Relaxed structures: P4/nmm ThOSe(001) on Fd-3m C(100)

2 cells of ThOSe(001) on 5 of C(100), with [1-10] along [01-3]; the film is strained by −1.3% and −1.3% in the plane and +1.6% along its normal. The learned potential PET-MAD placed the film on the substrate, for up to three pairs of terminations. DFT then relaxed up to 6 Å on each side of the interface, with the rest of the substrate held and the rest of the film rigid, and the same atoms of each slab alone.

The slab of Fd-3m C(100) alone (80 C and 10 H atoms), relaxed in r2SCAN+rVV10:
90
Lattice="2.5165 5.0329 0 -5.0329 2.5165 0 0 0 28" pbc="T T F"
H -0.246 1.26 6.856
H -2.762 3.776 6.856
H -0.246 3.776 6.856
H -2.762 6.292 6.856
H -0.246 6.293 6.856
H -1.362 1.256 7.621
H -3.878 3.772 7.621
H -1.362 3.772 7.621
H 1.154 3.772 7.621
H -1.362 6.288 7.621
C -2.368 1.259 7.873
C 0.148 1.259 7.873
C -2.368 3.776 7.873
C 0.148 3.776 7.873
C -2.368 6.292 7.873
C -2.522 2.517 8.708
C -0.005 2.517 8.708
C -2.522 5.034 8.708
C -0.005 5.033 8.708
C 2.511 5.034 8.708
C -3.776 2.517 9.607
C -1.26 2.517 9.607
C 1.256 2.517 9.607
C -1.26 5.033 9.607
C 1.256 5.033 9.607
C -1.258 1.258 10.49
C -3.774 3.774 10.49
C -1.258 3.775 10.49
C 1.259 3.775 10.49
C -1.258 6.291 10.49
C -2.517 1.258 11.378
C 0 1.258 11.378
C -2.517 3.774 11.378
C 0 3.774 11.378
C -2.517 6.291 11.378
C 0 0 12.264
C -2.517 2.517 12.264
C 0 2.517 12.264
C -2.517 5.033 12.264
C 0 5.033 12.264
C -3.775 2.517 13.154
C -1.258 2.517 13.154
C 1.258 2.517 13.154
C -1.258 5.033 13.154
C 1.258 5.033 13.154
C -1.258 1.258 14.043
C -3.775 3.775 14.043
C -1.258 3.775 14.043
C 1.258 3.775 14.043
C -1.258 6.291 14.043
C -2.516 1.258 14.933
C 0 1.258 14.933
C -2.517 3.775 14.933
C 0 3.775 14.933
C -2.517 6.291 14.933
C 0 0 15.823
C -2.517 2.517 15.823
C 0 2.517 15.823
C -2.517 5.033 15.823
C 0 5.033 15.823
C -3.775 2.517 16.713
C -1.258 2.517 16.713
C 1.258 2.517 16.713
C -1.258 5.033 16.713
C 1.258 5.033 16.713
C -1.265 1.27 17.609
C -3.773 3.772 17.589
C -1.258 3.774 17.608
C 1.253 3.777 17.591
C -1.254 6.28 17.614
C 0.004 1.286 18.453
C -2.52 3.733 18.5
C 0.002 3.816 18.5
C -2.524 6.264 18.461
C -2.514 1.258 18.558
C -0.002 0.002 19.265
C 0.017 2.605 19.354
C -2.544 4.941 19.359
C -2.539 2.503 19.471
C 0.015 5.051 19.479
C -3.875 2.51 20.303
C 1.253 2.515 20.302
C -1.19 2.566 20.346
C 1.354 5.04 20.307
C -1.298 4.982 20.364
C -0.679 1.279 20.986
C -4.334 3.788 20.979
C 1.812 3.761 20.988
C -1.839 6.27 20.974
C -1.414 3.759 21.173

The strained slab of P4/nmm ThOSe(001) alone (16 O, 16 Se and 16 Th atoms), relaxed in r2SCAN+rVV10:
48
Lattice="2.5165 5.0329 0 -5.0329 2.5165 0 0 0 40.32" pbc="T T F"
Se -3.897 3.143 6.769
Se -0.123 4.402 6.769
Th -1.382 1.885 8.103
Th -2.64 5.66 8.103
O 0.507 2.514 9.441
O -2.01 3.772 9.441
O 1.764 5.031 9.441
O -0.752 6.289 9.441
Th -3.898 3.143 10.784
Th -0.123 4.401 10.784
Se -1.381 1.885 12.025
Se -2.639 5.659 12.025
Se -3.897 3.143 13.991
Se -0.123 4.401 13.991
Th -1.382 1.884 15.237
Th -2.64 5.659 15.237
O 0.505 2.513 16.587
O -2.011 3.772 16.584
O 1.764 5.03 16.584
O -0.753 6.288 16.587
Th -3.898 3.143 17.933
Th -0.123 4.401 17.933
Se -1.381 1.885 19.179
Se -2.639 5.659 19.179
Se -3.897 3.143 21.145
Se -0.123 4.401 21.145
Th -1.382 1.884 22.391
Th -2.64 5.659 22.391
O 0.505 2.513 23.741
O -2.011 3.772 23.738
O 1.764 5.03 23.738
O -0.753 6.288 23.741
Th -3.898 3.143 25.087
Th -0.123 4.401 25.087
Se -1.381 1.885 26.333
Se -2.639 5.659 26.333
Se -3.897 3.143 28.299
Se -0.123 4.401 28.299
Th -1.384 1.884 29.521
Th -2.642 5.659 29.521
O 0.509 2.513 30.871
O -2.009 3.772 30.869
O 1.766 5.03 30.869
O -0.749 6.288 30.871
Th -3.901 3.141 32.185
Th -0.126 4.399 32.185
Se -1.384 1.885 33.486
Se -2.642 5.659 33.486
